Relaxed surfaces of MnSn2O5 (Cmcm)

Miller indices refer to the conventional cell with roughly a = 3.9 Å, b = 10.5 Å, c = 10.4 Å. A slab's termination, or an adsorbate's site, needn't be the most stable one. Unless it was free, the lattice is the bulk crystal's, which may come from another functional.

A (110) slab (8 Mn, 40 O and 16 Sn atoms), relaxed in r2SCAN:
64
Lattice="5.591 0 0 0 10.4104 0 0 0 27.624" pbc="T T F"
O 4.112 0.593 7.177
O 4.112 4.612 7.177
O 3.327 7.808 7.527
Mn 3.124 2.603 7.609
Sn 2.654 5.884 7.885
Sn 2.654 9.731 7.885
O 1.698 1.175 7.978
O 1.698 4.03 7.978
O 0.785 6.385 8.405
O 0.785 9.23 8.405
Sn 5.487 0.67 8.697
Sn 5.487 4.535 8.697
Mn 5.056 7.808 8.971
O 4.732 2.603 9.072
O 3.891 5.876 9.486
O 3.891 9.739 9.486
O 0.157 0.594 10.791
O 0.157 4.611 10.791
O 4.903 7.808 11.211
Mn 4.585 2.603 11.261
Sn 4.101 5.894 11.518
Sn 4.101 9.721 11.518
O 3.256 1.174 11.79
O 3.256 4.031 11.79
O 2.272 6.381 12.163
O 2.272 9.234 12.163
Sn 1.426 0.681 12.432
Sn 1.426 4.524 12.432
O 0.646 2.603 12.742
Mn 0.949 7.808 12.678
O 5.373 5.801 13.12
O 5.373 9.815 13.12
O 1.594 0.596 14.504
O 1.594 4.609 14.504
Mn 0.426 2.603 14.946
O 0.73 7.808 14.882
Sn 5.541 5.886 15.192
Sn 5.541 9.729 15.192
O 4.695 1.176 15.461
O 4.695 4.029 15.461
O 3.711 6.379 15.834
O 3.711 9.236 15.834
Sn 2.866 0.689 16.106
Sn 2.866 4.516 16.106
O 2.064 2.603 16.413
Mn 2.382 7.808 16.363
O 1.219 5.799 16.833
O 1.219 9.817 16.833
O 3.075 0.671 18.138
O 3.075 4.534 18.138
O 2.234 7.808 18.552
Mn 1.911 2.603 18.653
Sn 1.48 5.875 18.927
Sn 1.48 9.74 18.927
O 0.591 1.18 19.219
O 0.591 4.025 19.219
O 5.269 6.38 19.646
O 5.269 9.235 19.646
Sn 4.312 0.679 19.739
Sn 4.312 4.526 19.739
Mn 3.842 7.808 20.015
O 3.64 2.603 20.097
O 2.855 5.798 20.447
O 2.855 9.817 20.447
